Relaxed structures: amorphous SiO2/HfO2 with an oxide layer of 75% La and 25% Ce

Each slab has the added oxide between SiO2 below and HfO2 above. Learned potentials melted, quenched and relaxed it. DFT then relaxed only its middle, for up to 12 steps.

A slab (Ce2Hf24La6O109Si24), relaxed in r2SCAN:
165
Lattice="10.5 0 0 0 10.5 0 0 0 29" pbc="T T F"
O 5.556 5.339 5.087
O 2.915 6.08 5.114
O 3.831 10.454 5.127
O 4.749 7.971 5.208
O 6.627 9.704 5.23
O 1.243 9.675 5.361
O 7.293 3.114 5.639
Si 4.431 6.442 5.593
O 9.223 9.119 5.629
O 1.045 4.351 5.748
O 0.517 7.113 5.746
Si 5.069 9.499 5.666
Si 2.395 0.167 5.925
O 1.891 1.73 5.98
Si 1.555 5.878 6.003
O 9.864 2.401 6.051
Si 6.113 4.17 6.086
Si 0.204 8.68 6.138
Si 7.862 9.688 6.307
Si 0.844 2.901 6.484
Si 8.362 2.306 6.617
O 4.822 3.277 6.558
O 8.015 0.734 6.796
O 4.457 6.346 7.207
O 5.171 9.845 7.265
O 6.718 4.893 7.424
O 2.683 10.059 7.412
O 7.599 8.615 7.522
O 1.917 5.953 7.585
O 0.293 8.938 7.745
Si 4.509 2.993 8.137
O 8.348 3.036 8.088
O 0.941 3.118 8.098
Si 4.021 10.445 8.247
O 3.85 1.557 8.336
Si 3.371 5.82 8.269
Si 7.117 3.914 8.668
O 3.652 4.265 8.687
O 5.873 2.929 8.978
Si 7.758 8.917 9.148
Si 0.233 8.507 9.278
O 7.39 -0.001 9.505
O 0.357 6.903 9.451
Si 0.368 2.684 9.594
O 3.315 6.605 9.68
O 9.273 8.944 9.741
O 4.411 10.003 9.749
O 9.716 1.516 9.806
O 7.373 4.86 9.9
O 7.122 7.684 9.995
O 1.293 9.443 10.1
O 0.082 4.169 10.235
Si 8.238 1.073 10.448
O 1.568 1.783 10.425
Si 0.092 5.785 10.627
O 7.591 2.425 10.939
Si 1.5 0.237 11.077
Si 4.546 0.254 11.203
O 4.598 1.853 11.285
Si 3.061 6.245 11.273
O 9.241 6.32 11.342
Si 7.695 6.962 11.395
Ce 6.092 3.964 11.512
O 3.845 4.856 11.572
O 1.424 5.964 11.563
O 2.992 10.465 11.803
O 8.356 0.25 11.891
O 5.731 10.078 12.124
O 6.753 5.95 12.186
O 3.356 7.505 12.191
O 0.579 0.145 12.364
O 7.809 8.265 12.39
Ce 2.831 2.971 12.518
Si 7.284 9.751 12.635
O 0.946 2.922 13.153
La 1.798 8.557 13.371
O 6.077 3.394 13.471
La 9.824 1.308 13.944
O 3.422 1.944 14.239
O 7.419 10.043 14.224
O 3.022 5.091 14.76
La 5.735 1.529 15.051
O 2.392 7.638 15.248
O 0.042 10.143 15.294
O 7.784 6.914 15.425
La 6.471 4.92 15.455
O 10.447 2.699 15.587
O 7.72 2.948 15.666
Si 3.217 6.335 15.706
Hf 7.111 8.646 15.901
La 2.153 3.256 16.004
O 4.789 6.735 16.034
O 5.387 9.891 16.052
O 4.752 3.126 16.29
Hf 9.192 3.156 17.073
La 9.822 6.649 17.148
O 8.602 8.944 17.122
Hf 10.38 10.226 17.25
O 8.167 4.93 17.258
O 2.797 5.846 17.262
O 1.228 1.238 17.487
O 8.923 1.198 17.532
O 0.418 4.527 17.522
O 0.757 8.455 17.717
O 6.259 1.314 17.773
O 6.253 8.215 17.785
O 5.664 4.882 18.012
Hf 5.037 10.05 18.033
Hf 4.929 2.875 18.237
Hf 4.67 6.712 18.259
O 3.657 8.628 18.323
O 3.015 3.372 18.554
O 3.848 1.03 18.678
O 8.535 3.174 19.114
O 8.556 6.681 19.125
Hf 1.773 4.919 19.152
Hf 7.375 4.941 19.221
Hf 7.725 1.279 19.273
Hf 1.981 1.511 19.282
Hf 1.94 8.206 19.309
Hf 7.645 8.442 19.369
O 8.784 10.081 19.524
O 3.227 6.444 19.616
O 0.702 6.596 19.658
O 6.177 10.041 19.727
O 1.198 10.138 19.731
O 0.877 3.135 19.841
O 6.128 3.109 19.814
O 6.083 6.657 19.805
O 2.059 1.363 21.421
O 7.309 1.363 21.419
O 2.06 4.863 21.423
O 7.31 4.864 21.421
O 2.063 8.358 21.426
O 7.311 8.361 21.422
O 4.782 1.371 21.615
O 10.032 1.362 21.613
O 4.781 4.873 21.617
O 10.033 4.866 21.617
O 4.782 8.368 21.616
O 10.034 8.362 21.616
Hf 0.647 3.114 21.904
Hf 5.897 3.122 21.903
Hf 0.651 6.614 21.908
Hf 5.9 6.62 21.905
Hf 0.648 10.113 21.904
Hf 5.897 10.119 21.903
Hf 3.312 1.369 23.005
Hf 8.56 1.362 23.004
Hf 3.312 4.87 23.009
Hf 8.562 4.863 23.006
Hf 3.315 8.367 23.01
Hf 8.563 8.362 23.006
O 2.016 3.119 23.379
O 4.458 3.121 23.429
O 7.266 3.117 23.377
O 9.707 3.111 23.427
O 2.021 6.614 23.384
O 4.464 6.621 23.436
O 7.27 6.615 23.379
O 9.712 6.615 23.434
O 2.016 10.119 23.378
O 4.458 10.12 23.428
O 7.265 10.117 23.378
O 9.707 10.113 23.428

A slab (Ce2Hf24La6O109Si24), relaxed in r2SCAN:
165
Lattice="10.5 0 0 0 10.5 0 0 0 29" pbc="T T F"
O 7.792 6.409 5.037
O 5.131 6.697 5.145
O 9.318 0.576 5.151
O 4.4 3.028 5.227
O 6.5 4.325 5.19
O 0.735 9.336 5.175
O 9.634 3.344 5.321
O 1.735 3.892 5.412
O 2.828 7.731 5.434
O 7.236 1.981 5.476
O 10.344 5.91 5.528
Si 6.416 5.857 5.612
Si 8.843 1.992 5.811
Si 5.953 2.95 5.792
O 9.013 8.357 5.791
Si 0.259 4.372 5.932
Si 9.833 9.723 5.887
Si 9.035 6.769 5.993
Si 2.049 9.017 6.032
Si 3.193 3.701 6.141
O 2.794 10.474 6.14
Si 3.943 6.858 6.248
O 3.531 5.275 6.622
O 6.294 5.914 7.241
O 3.059 2.506 7.263
O 9.304 1.963 7.38
O 5.747 2.725 7.381
Si 2.815 0.906 7.492
O 4.352 7.884 7.484
O 1.593 8.544 7.515
O 9.842 10.011 7.487
O 0.318 4.396 7.559
O 8.743 6.346 7.565
Si 10.226 0.905 8.214
O 1.346 0.961 8.183
Si 7.461 5.685 8.343
O 3.918 0.04 8.378
O 7.516 4.09 8.66
Si 6.297 3.062 8.832
Si 4.316 8.964 8.752
Si 0.862 4.874 8.983
O 1.235 6.44 9.001
Si 1.614 8.031 9.076
O 2.291 4.053 9.289
O 5.751 9.03 9.534
O 6.919 1.807 9.563
O 4.992 3.696 9.615
O 3.123 8.314 9.627
O 9.607 1.001 9.694
O 7.029 6.355 9.745
Si 3.676 4.513 9.926
O 10.255 4.364 10.008
O 0.657 8.816 10.105
Si 8.222 1.371 10.453
O 3.582 5.695 10.888
Si 6.389 9.372 11.011
O 7.584 10.488 11.018
O 8.638 2.645 11.398
Si 7.246 6.294 11.371
Si 9.535 4.058 11.455
O 8.486 5.303 11.609
O 7.369 8.012 11.588
Si 0.722 8.682 11.776
O 1.004 7.096 12.005
O 5.251 9.598 12.065
O 6.021 5.798 12.261
O 9.715 9.087 12.291
O 0.198 4.034 12.536
O 1.707 9.61 12.6
Ce 2.025 5.416 12.73
Si 8.385 8.555 13.007
O 4.075 4.048 13.184
Si 5.017 5.343 13.503
O 3.911 6.537 13.738
O 8.5 7.144 13.707
O 7.572 9.71 13.736
O 3.582 0.815 14.344
Ce 4.962 9.649 14.281
O 1.397 5.452 14.675
La 1.352 10.447 14.748
O 5.879 4.992 14.841
O 0.115 2.051 14.98
La 4.543 2.591 15.331
La 8.402 0.872 15.361
O 6.03 0.688 15.46
O 5.762 8.098 15.526
Hf 0.685 3.781 15.703
La 7.68 6.473 15.701
O 2.785 9.015 15.84
O 9.773 9.689 15.848
La 3.131 6.773 16.032
O 2.675 3.633 16.152
O 9.421 4.567 16.176
O 8.076 0.268 17.622
O 1.338 5.566 17.567
O 8.116 7.991 17.645
La 6.042 9.428 17.642
O 0.949 0.249 17.703
O 4.086 0.245 17.732
O 0.641 3.061 17.797
O 4.391 5.384 17.808
O 4.497 2.87 17.914
O 7.689 2.897 17.917
O 7.59 5.433 17.888
O 4.067 7.994 17.901
O 0.889 8.157 17.868
Hf 9.709 9.433 17.946
Hf 2.672 4.15 18.211
Hf 9.335 4.139 18.177
Hf 2.555 9.471 18.169
Hf 6.038 4.189 18.467
Hf 0.924 6.769 19.343
Hf 4.327 1.422 19.399
Hf 7.855 1.427 19.396
Hf 0.816 1.51 19.357
O 9.658 5.654 19.413
Hf 7.858 6.898 19.405
O 9.645 0.332 19.548
O 6.101 0.423 19.488
Hf 4.343 6.77 19.476
O 2.529 0.351 19.718
O 2.638 5.59 19.715
O 2.544 2.858 19.775
O 9.534 2.865 19.833
O 6.042 5.594 19.844
O 6.139 8.095 19.752
O 9.563 8.15 19.806
O 6.083 2.87 19.946
O 2.555 8.157 19.876
O 0.831 1.735 21.529
O 4.328 1.736 21.529
O 7.829 1.737 21.531
O 0.831 6.987 21.521
O 4.332 6.988 21.521
O 7.832 6.987 21.523
O 0.831 4.262 21.719
O 4.328 4.262 21.716
O 7.83 4.263 21.719
O 0.831 9.514 21.719
O 4.336 9.515 21.718
O 7.834 9.516 21.715
Hf 2.579 3.145 22.011
Hf 6.078 3.148 22.009
Hf 9.579 3.147 22.01
Hf 2.583 8.399 22.002
Hf 6.084 8.399 22.002
Hf 9.581 8.398 22.005
Hf 0.831 0.482 23.113
Hf 4.333 0.482 23.112
Hf 7.833 0.483 23.113
Hf 0.832 5.734 23.107
Hf 4.33 5.735 23.105
Hf 7.831 5.735 23.107
O 2.579 1.775 23.487
O 6.076 1.78 23.485
O 9.583 1.778 23.485
O 2.581 4.585 23.536
O 6.079 4.589 23.531
O 9.58 4.587 23.534
O 2.579 7.027 23.474
O 6.081 7.03 23.476
O 9.584 7.028 23.479
O 2.584 9.833 23.532
O 6.086 9.836 23.534
O 9.579 9.834 23.537

A slab (Ce2Hf24La6O109Si24), relaxed in r2SCAN:
165
Lattice="10.5 0 0 0 10.5 0 0 0 30" pbc="T T F"
O 3.676 7.601 5.429
O 5.307 5.463 5.644
O 3.082 10.198 5.563
O 2.122 2.226 5.726
O 2.661 4.949 5.72
O 0.123 4.007 5.921
O 5.762 9.239 5.936
Si 3.829 6.07 6.026
Si 4.127 9.036 6.108
O 0.396 0.261 6.154
O 7.866 4.524 6.178
O 7.292 7.121 6.17
O 8.358 9.813 6.233
Si 1.979 0.696 6.302
O 8.884 2.026 6.279
Si 1.704 3.715 6.282
Si 6.698 5.622 6.525
Si 9.169 3.607 6.603
Si 7.172 8.71 6.602
Si 9.377 0.523 6.731
O 3.804 6.419 7.609
O 4.008 9.13 7.725
O 2.336 0.606 7.896
O 1.901 3.538 7.885
O 6.119 5.39 8.077
O 9.402 3.874 8.188
O 7.287 8.563 8.236
O 9.405 0.626 8.358
O 8.967 6.445 8.472
Si 3.455 10.267 8.72
Si 4.685 5.792 8.8
Si 9.754 5.168 9.093
O 0.86 5.498 9.146
Si 8.414 7.812 9.146
O 4.608 0.813 9.243
Si 2.065 4.324 9.283
O 3.649 4.709 9.429
O 9.7 8.766 9.404
Si 9.398 10.346 9.756
O 4.903 6.849 10.056
O 3.072 9.876 10.266
O 0.028 0.679 10.566
O 1.831 3.385 10.595
O 9.143 4.927 10.557
O 7.871 7.256 10.628
O 8.074 10.226 10.693
Si 4.506 0.181 10.769
O 5.412 9.311 11.042
Si 4.803 7.841 11.36
Si 8.251 5.873 11.463
O 8.717 2.493 11.675
Si 9.904 1.472 11.836
O 4.797 1.263 11.863
O 6.978 5.096 12.1
O 3.395 7.898 12.14
Si 1.593 3.448 12.199
O 0.791 4.833 12.39
O 5.917 7.387 12.518
O 0.68 2.165 12.653
O 9.115 6.413 12.743
O 0.903 7.45 12.749
Ce 7.943 9.127 12.658
O 9.46 0.257 12.851
La 6.77 2.014 12.857
O 2.836 3.383 13.225
O 4.575 5.282 13.212
Si 6.05 5.91 13.214
Si 0.188 6.077 13.191
Si 2.29 8.101 13.335
O 6.662 10.25 13.681
O 1.988 9.587 13.914
Si 4.091 3.968 14.083
O 5.394 3.084 14.293
O 6.768 6.045 14.634
O 2.692 7.274 14.674
La 0.1 0.626 14.829
O 0.157 5.732 14.756
O 8.728 8.963 14.805
O 8.362 1.831 15.039
O 3.66 4.468 15.574
La 8.935 6.972 15.911
O 4.623 10.109 16.015
La 6.803 10.047 16.131
Ce 2.823 9.193 16.154
La 1.921 5.764 16.444
O 1.361 0.067 16.477
Si 8.521 2.475 16.509
La 5.629 5.465 16.653
O 10.143 2.618 16.856
O 7.502 3.692 16.936
O 0.424 7.568 16.979
O 7.052 7.701 17.013
O 3.77 7.167 17.098
O 7.971 1.286 17.547
O 2.041 3.87 18.628
O 8.991 6.404 18.635
O 5.362 1.327 18.736
O 5.335 3.868 18.692
O 2.137 9.016 18.749
O 2.099 1.34 18.791
Hf 0.389 2.583 18.833
O 1.966 6.496 18.845
O 5.567 6.457 18.837
O 5.506 9.013 18.844
O 8.965 8.994 18.793
Hf 7.049 2.593 18.911
Hf 0.233 7.688 18.995
O 9.001 3.44 19.1
Hf 3.787 7.645 19.112
Hf 7.263 7.688 19.072
Hf 3.723 2.433 19.212
O 0.006 0.964 19.998
O 7.364 0.98 20.223
Hf 1.995 10.343 20.241
Hf 1.965 5.114 20.34
Hf 9.002 5.067 20.301
Hf 5.503 10.379 20.286
Hf 5.508 5.112 20.375
Hf 8.957 10.247 20.351
O 0.185 6.223 20.528
O 3.744 0.992 20.634
O 3.755 6.22 20.588
O 7.304 6.207 20.564
O 0.408 3.671 20.711
O 7.074 3.675 20.733
O 0.295 8.998 20.731
O 3.719 3.701 20.782
O 3.738 8.994 20.766
O 7.226 8.962 20.784
O 1.996 4.854 22.437
O 5.498 4.857 22.439
O 8.987 4.855 22.441
O 1.994 10.103 22.433
O 5.494 10.105 22.427
O 8.985 10.105 22.43
O 1.998 2.325 22.626
O 5.495 2.328 22.631
O 8.993 2.329 22.629
O 1.997 7.575 22.629
O 5.5 7.575 22.632
O 8.996 7.575 22.629
Hf 0.246 3.442 22.918
Hf 3.747 3.442 22.92
Hf 7.244 3.445 22.923
Hf 0.245 8.69 22.914
Hf 3.749 8.689 22.913
Hf 7.246 8.691 22.913
Hf 1.996 0.853 24.016
Hf 5.494 0.851 24.016
Hf 8.992 0.854 24.015
Hf 1.997 6.105 24.021
Hf 5.498 6.104 24.026
Hf 8.995 6.106 24.025
O 0.247 1.998 24.438
O 3.743 1.998 24.445
O 7.244 2 24.445
O 0.247 4.808 24.393
O 3.746 4.808 24.395
O 7.243 4.808 24.403
O 3.747 7.25 24.443
O 0.247 7.251 24.443
O 7.249 7.253 24.447
O 0.238 10.058 24.386
O 3.748 10.055 24.386
O 7.241 10.058 24.387

A slab (Ce2Hf24La6O109Si24), relaxed in r2SCAN:
165
Lattice="10.5 0 0 0 10.5 0 0 0 30" pbc="T T F"
O 2.317 4.683 5.392
O 4.77 3.497 5.585
O 10.159 4.002 5.554
O 4.715 6.122 5.662
O 7.372 3.883 5.944
Si 3.841 4.795 5.984
O 1.594 2.268 6.165
Si 1.159 3.825 6.18
O 6.919 7.622 6.196
O 6.469 1.469 6.417
O 2.811 0.039 6.538
Si 6.066 3.047 6.468
Si 8.874 3.632 6.505
O 8.157 9.908 6.538
Si 5.41 7.195 6.672
O 4.389 8.449 6.74
O 8.982 2.022 6.799
O 9.612 7.793 6.952
Si 7.846 0.887 7.095
Si 8.081 8.376 7.08
Si 2.26 1.358 7.314
Si 3.17 9.232 7.431
O 3.602 4.779 7.583
O 1.856 8.238 7.598
O 1.033 4.197 7.767
O 8.996 4.578 7.828
O 5.712 3.369 8.04
O 3.384 2.216 8.126
Si 0.318 7.854 8.073
O 5.585 6.609 8.187
O 1.217 0.791 8.417
Si 4.162 3.597 8.525
O 7.567 8.204 8.639
O 7.768 0.681 8.68
Si 10.361 4.846 8.681
O 0.245 6.421 8.847
O 3.718 9.927 8.807
O 10.392 9.069 9.049
Si 6.386 7.387 9.36
Si 0.493 10.473 9.558
O 4.04 3.948 10.069
O 10.271 4.193 10.131
O 9.838 0.833 10.244
Si 8.222 1.075 10.194
O 5.486 8.451 10.175
Si 4.522 9.783 10.24
O 6.943 6.234 10.323
O 8.107 2.695 10.504
O 5.157 0.689 10.566
O 1.527 10.232 10.749
Si 9.284 3.564 11.261
O 7.718 0.33 11.519
O 1.595 7.664 11.486
Si 4.17 4.391 11.611
O 3.69 9.314 11.656
Si 7.018 5.571 11.786
O 3.547 5.876 11.787
Si 2.056 9.197 11.848
O 5.797 4.477 11.933
O 8.479 4.843 11.953
O 10.197 2.793 12.327
Si 2.201 6.509 12.484
La 5.775 1.648 12.55
O 3.553 3.29 12.585
O 1.055 5.468 12.899
O 7.017 6.721 12.906
La 9.657 0.485 13.177
O 1.436 9.657 13.246
O 7.649 2.469 13.511
O 2.837 7.352 13.729
La 5.119 7.925 13.691
Ce 1.486 3.333 13.892
La 9.372 6.37 14.002
O 5.957 10.187 14.14
O 0.944 1.577 14.404
O 9.469 8.768 14.381
O 4.621 1.838 14.917
Si 8.17 2.669 15.018
O 5.28 5.965 15.117
O 9.291 3.888 15.16
Si 5.041 0.345 15.337
Ce 1.58 8.564 15.308
O 8.709 1.142 15.377
O 0.672 6.596 15.544
O 3.836 9.725 15.508
O 2.397 4.285 15.671
O 7.897 6.241 15.849
O 7.073 3.24 16.099
Si 6.318 6.46 16.219
La 8.413 9.545 16.381
La 4.586 3.773 16.479
O 6.113 8.052 16.463
O 3.007 7.65 16.722
O 5.741 0.249 16.832
O 0.174 8.919 16.943
Hf 1.538 5.536 17.116
Hf 8.467 4.604 17.157
O 10.39 4.622 17.541
O 6.062 5.542 17.547
Hf 4.429 8.961 17.466
O 3.015 4.588 18.281
O 2.84 9.881 18.345
O 8.069 0.088 18.479
O 7.987 3.172 18.538
O 8.27 6.261 18.532
O 4.962 2.719 18.724
Hf 6.548 1.41 18.789
O 1.481 6.843 18.781
Hf 1.018 8.938 18.77
O 0.275 0.209 18.949
O 4.63 7.604 19.032
O 5.248 10.394 19.371
Hf 6.311 6.357 19.52
Hf 3.568 3.602 20.002
Hf 3.068 6.651 20.072
Hf 9.237 0.137 20.155
O 10.017 8.575 20.16
Hf 3.497 10.426 20.194
Hf 8.98 3.466 20.301
O 4.731 5.296 20.279
Hf 9.144 6.767 20.287
O 10.085 5.053 20.44
O 7.274 7.884 20.444
O 2.749 1.697 20.471
O 7.347 1.541 20.607
O 10.019 1.865 20.64
O 2.369 8.632 20.596
O 2.209 4.972 20.728
O 7.433 5.084 20.7
O 3.371 3.309 22.298
O 8.622 3.306 22.301
O 3.367 6.816 22.296
O 8.619 6.805 22.3
O 3.373 10.307 22.294
O 8.624 10.3 22.302
O 0.846 3.309 22.49
O 6.098 3.307 22.495
O 0.842 6.81 22.489
O 6.094 6.807 22.492
O 0.847 10.308 22.489
O 6.099 10.307 22.494
Hf 1.964 1.558 22.779
Hf 7.214 1.556 22.788
Hf 1.96 5.061 22.78
Hf 7.21 5.059 22.786
Hf 1.963 8.559 22.778
Hf 7.212 8.557 22.785
Hf 4.626 3.306 23.882
Hf 9.878 3.306 23.883
Hf 4.623 6.809 23.88
Hf 9.876 6.807 23.882
Hf 4.626 10.306 23.879
Hf 9.881 10.304 23.881
O 0.527 1.556 24.302
O 3.335 1.56 24.251
O 5.775 1.556 24.308
O 8.587 1.559 24.257
O 0.525 5.058 24.305
O 3.331 5.063 24.251
O 5.772 5.058 24.308
O 8.585 5.059 24.256
O 0.527 8.557 24.305
O 3.334 8.563 24.252
O 5.774 8.555 24.308
O 8.585 8.556 24.258

A slab (Ce2Hf24La6O109Si24), relaxed in r2SCAN:
165
Lattice="10.5 0 0 0 10.5 0 0 0 30" pbc="T T F"
O 1.498 8.148 5.36
O 4.139 8.991 5.489
O 9.318 9.075 5.462
O 6.758 9.815 5.729
O 3.448 6.298 5.779
Si 2.994 7.885 5.963
Si 0.307 8.926 6.151
O 0.81 10.486 6.254
Si 5.265 9.789 6.415
Si 8.231 9.89 6.388
O 5.073 0.924 6.59
O 8.931 0.849 6.779
O 4.364 3.748 6.82
O 0.397 2.699 7.032
Si 3.603 5.219 7.04
Si 0.012 1.104 7.142
Si 4.455 2.186 7.427
O 2.082 4.79 7.471
O 2.952 1.601 7.625
O 2.825 8.132 7.57
O 10.45 8.149 7.569
O 5.263 8.869 7.793
O 8.076 9.159 7.821
Si 1.056 3.74 8.141
O 4.382 6.175 8.148
O 8.307 6.559 8.24
Si 4.171 7.804 8.429
Si 9.045 8.014 8.399
O 0.596 0.721 8.64
O 5.297 2.321 8.826
O 6.665 4.502 8.941
O 10.365 4.466 8.947
Si 2.056 1.378 8.958
O 1.796 2.922 9.357
Si 7.538 5.754 9.434
Si 5.935 3.38 9.862
O 2.872 0.506 10.017
O 3.87 8.035 10.022
O 9.321 8.368 9.974
O 6.637 6.841 10.248
Si 10.049 4.508 10.527
O 4.674 4.144 10.593
O 8.57 5.186 10.557
O 6.842 2.767 11
O 0.533 5.59 11.297
O 10.029 3.126 11.356
Si 9.131 8.703 11.543
Si 3.198 0.652 11.581
Si 3.904 8.252 11.621
Si 6.698 7.17 11.849
O 4.154 1.873 11.947
Si 4.002 3.515 11.905
O 2.438 3.785 11.928
O 7.543 8.626 11.963
O 4.041 9.843 12.014
O 9.878 10.054 12.051
O 1.769 0.733 12.343
O 5.228 7.682 12.307
O 9.746 7.541 12.45
O 2.695 7.732 12.544
Si 10.425 6.139 12.716
O 7.106 5.971 12.765
La 7.531 3.754 12.942
Si 0.519 10.477 13.146
Ce 0.845 3.19 13.165
O 4.819 4.024 13.232
O 9.629 4.892 13.287
O 1.015 6.462 13.907
O 1.086 9.198 13.941
Si 1.949 7.822 14.018
O 0.121 1.166 14.143
La 6.029 9.777 14.099
O 7.502 0.974 14.454
O 2.523 3.871 14.533
Si 4.143 3.857 14.759
O 0.075 3.635 15.245
O 6.607 8.028 15.187
O 4.586 2.397 15.256
O 7.793 4.306 15.34
O 2.634 7.671 15.452
O 4.508 5.1 15.7
Si 9.209 4.081 16.031
La 1.675 5.343 16.279
O 5.772 0.023 16.353
Ce 7.745 1.037 16.538
La 6.403 6.318 16.47
O 2.819 0.381 16.581
La 0.817 1.456 16.676
O 9.492 10.22 16.946
Hf 4.485 1.429 17.008
O 9.731 5.278 16.991
O 9.17 2.829 17.119
O 2.27 3.327 17.247
O 6.337 2.489 17.52
La 2.729 8.853 17.862
O 4.881 7.61 18.254
O 0.587 7.829 18.361
O 7.827 7.936 18.571
O 7.598 5.182 18.674
Hf 9.636 9.194 18.742
O 0.923 10.443 18.682
O 4.524 10.358 18.707
O 7.627 10.498 18.745
O 4.185 2.427 18.803
O 1.062 5.203 18.786
Hf 9.604 4.141 18.853
O 4.39 4.923 18.873
Hf 6.12 9.021 19.073
O 0.516 2.672 19.246
Hf 2.568 3.743 19.245
Hf 6.123 3.688 19.191
O 8.227 2.853 19.644
O 2.712 7.564 19.997
Hf 4.383 6.427 20.241
Hf 0.897 6.673 20.189
Hf 7.864 6.55 20.26
Hf 1.004 1.022 20.365
Hf 4.267 1.061 20.365
Hf 7.699 1.134 20.402
O 9.602 7.744 20.427
O 6.1 7.637 20.548
O 9.585 0.091 20.634
O 5.969 2.274 20.6
O 9.581 5.176 20.632
O 2.6 2.32 20.667
O 2.635 5.149 20.816
O 6.148 5.097 20.805
O 2.619 10.32 20.815
O 6.067 10.269 20.806
O 0.856 1.028 22.448
O 4.341 1.02 22.442
O 7.861 1.022 22.447
O 0.858 6.277 22.442
O 4.358 6.273 22.445
O 7.839 6.276 22.447
O 4.35 3.744 22.629
O 7.846 3.75 22.635
O 0.852 3.754 22.645
O 0.856 9 22.634
O 4.354 8.996 22.637
O 7.858 9 22.645
Hf 2.604 4.867 22.926
Hf 6.096 4.869 22.93
Hf 9.599 4.865 22.928
Hf 2.605 10.118 22.928
Hf 6.104 10.111 22.926
Hf 9.608 10.119 22.934
Hf 0.852 2.281 24.031
Hf 4.348 2.28 24.023
Hf 7.849 2.283 24.025
Hf 0.856 7.533 24.025
Hf 4.353 7.529 24.029
Hf 7.853 7.529 24.031
O 2.6 0.989 24.403
O 6.099 0.989 24.39
O 9.606 0.991 24.405
O 2.606 6.24 24.397
O 6.099 6.237 24.408
O 9.601 6.24 24.394
O 2.606 3.432 24.454
O 6.096 3.43 24.454
O 9.594 3.43 24.453
O 2.603 8.682 24.455
O 6.103 8.679 24.456
O 9.608 8.68 24.457

A slab (Ce2Hf24La6O109Si24), relaxed in r2SCAN:
165
Lattice="10.5 0 0 0 10.5 0 0 0 30" pbc="T T F"
O 9.98 6.447 5.383
O 8.835 9.25 5.404
O 1.002 4.284 5.729
O 8.344 1.584 5.811
Si 9.176 7.733 6.022
O 3.7 4.014 6.147
O 8.813 4.104 6.125
O 4.013 0.08 6.185
Si 10.143 5.045 6.224
O 7.734 7.048 6.214
O 5.351 8.254 6.178
Si 8.335 0.041 6.333
O 2.123 1.965 6.25
O 6.27 3.27 6.395
Si 7.845 2.907 6.646
Si 2.203 3.553 6.555
O 1.362 9.98 6.609
O 6.756 10.362 6.672
Si 2.582 0.539 6.837
O 5.545 5.747 6.765
Si 5.262 9.753 6.801
Si 6.294 7.138 6.895
Si 5.084 4.227 6.963
O 10.095 8.07 7.319
O 9.394 0.018 7.588
Si 0.196 9.522 7.674
O 10.331 5.324 7.826
O 1.98 3.914 8.143
O 7.871 2.614 8.261
O 2.798 0.661 8.437
O 6.611 7.559 8.442
O 4.989 9.603 8.388
O 4.756 4.007 8.533
Si 0.583 4.335 8.873
O 10.26 2.956 9.046
Si 6.372 3.253 9.1
O 0.914 9.46 9.123
Si 6.045 8.803 9.351
O 5.975 1.792 9.645
Si 2.332 10.069 9.622
O 3.107 8.639 9.838
O 7.154 9.877 9.866
O 6.627 4.476 10.058
O 1.216 4.973 10.216
Si 7.036 0.874 10.505
Si 9.592 2.772 10.548
O 8.501 1.555 10.619
O 5.459 8.09 10.687
O 9.113 4.259 10.877
O 2.294 0.316 11.056
Ce 3.062 4.347 11.071
Si 3.868 7.989 11.121
O 3.59 6.419 11.444
O 0.244 2.424 11.678
La 7.624 5.649 11.65
O 6.269 0.825 11.934
O 4.504 2.973 11.942
O 3.531 8.951 12.362
Si 2.547 10.268 12.612
Si 5.708 2.165 12.713
O 7.051 3.21 12.651
O 1.741 4.258 12.872
Si 0.487 3.212 13.099
O 1.088 9.722 13.214
O 9.503 3.872 13.531
O 3.167 0.814 13.607
O 6.574 6.076 13.639
Si 8.126 3.062 13.891
O 0.648 7.088 13.856
O 5.538 1.78 14.255
O 0.939 2.295 14.323
Si 1.141 8.516 14.314
O 8.402 1.578 14.375
O 4.556 4.55 14.506
La 2.519 5.946 14.66
Si 6.024 5.153 14.816
O 2.69 8.428 14.819
O 7.325 3.975 15.029
La 3.413 2.378 15.364
O 0.354 8.997 15.743
La 10.265 1.101 15.858
La 6.688 0.502 15.978
O 2.067 4.255 16.282
O 6.061 5.559 16.397
O 8.636 9.756 16.463
O 8.957 7.04 16.786
Si 9.595 8.496 16.779
O 1.897 1.134 16.91
O 5.657 2.58 16.937
O 2.156 6.925 16.876
O 8.508 2.217 17.042
La 2.779 9.302 16.984
Hf 7.166 3.785 17.138
O 4.702 0.213 17.206
Hf 1.912 5.358 17.898
O 10.225 8.427 18.35
O 3.873 5.086 18.464
O 7.408 5.277 18.569
O 0.003 5.515 18.625
Ce 5.428 6.575 18.634
O 3.909 8.094 18.617
O 7.124 0.338 18.653
O 10.471 0.401 18.824
O 3.544 2.5 18.817
O 0.069 2.893 18.772
O 7.16 7.977 18.812
Hf 5.337 1.474 18.859
Hf 1.683 1.614 18.914
Hf 8.927 6.715 18.919
O 7.03 2.831 19
Hf 8.793 1.497 19.157
O 2.315 10.298 19.489
O 1.958 5.035 20.114
Hf 0.042 9.304 20.23
Hf 6.99 9.381 20.244
O 5.145 10.414 20.176
Hf 3.707 3.978 20.289
Hf 0.115 4.191 20.325
O 5.423 5.21 20.442
Hf 3.603 9.012 20.374
Hf 7.176 4.205 20.455
O 8.881 5.312 20.585
O 8.758 10.454 20.559
O 9.049 7.936 20.656
O 1.804 2.587 20.788
O 5.312 2.635 20.777
O 8.865 2.733 20.789
O 5.398 7.947 20.805
O 1.753 8.144 20.805
O 0.099 3.866 22.433
O 3.597 3.864 22.436
O 7.102 3.869 22.438
O 0.103 9.115 22.445
O 3.612 9.118 22.444
O 7.108 9.12 22.448
O 0.104 1.341 22.627
O 3.603 1.342 22.633
O 7.104 1.345 22.64
O 0.104 6.594 22.631
O 3.603 6.595 22.631
O 7.103 6.595 22.638
Hf 1.853 2.459 22.918
Hf 5.353 2.46 22.924
Hf 8.855 2.46 22.921
Hf 1.854 7.71 22.926
Hf 5.355 7.712 22.93
Hf 8.855 7.714 22.931
Hf 0.101 5.124 24.016
Hf 3.6 5.125 24.017
Hf 7.102 5.125 24.022
Hf 0.106 10.378 24.023
Hf 3.605 10.376 24.025
Hf 7.105 10.378 24.029
O 1.852 1.028 24.449
O 1.85 3.835 24.386
O 5.351 3.835 24.391
O 8.852 3.836 24.39
O 1.852 6.274 24.447
O 1.857 9.086 24.395
O 5.355 9.088 24.4
O 8.855 9.087 24.403
O 5.352 1.028 24.453
O 8.858 1.029 24.451
O 5.349 6.274 24.453
O 8.854 6.275 24.451
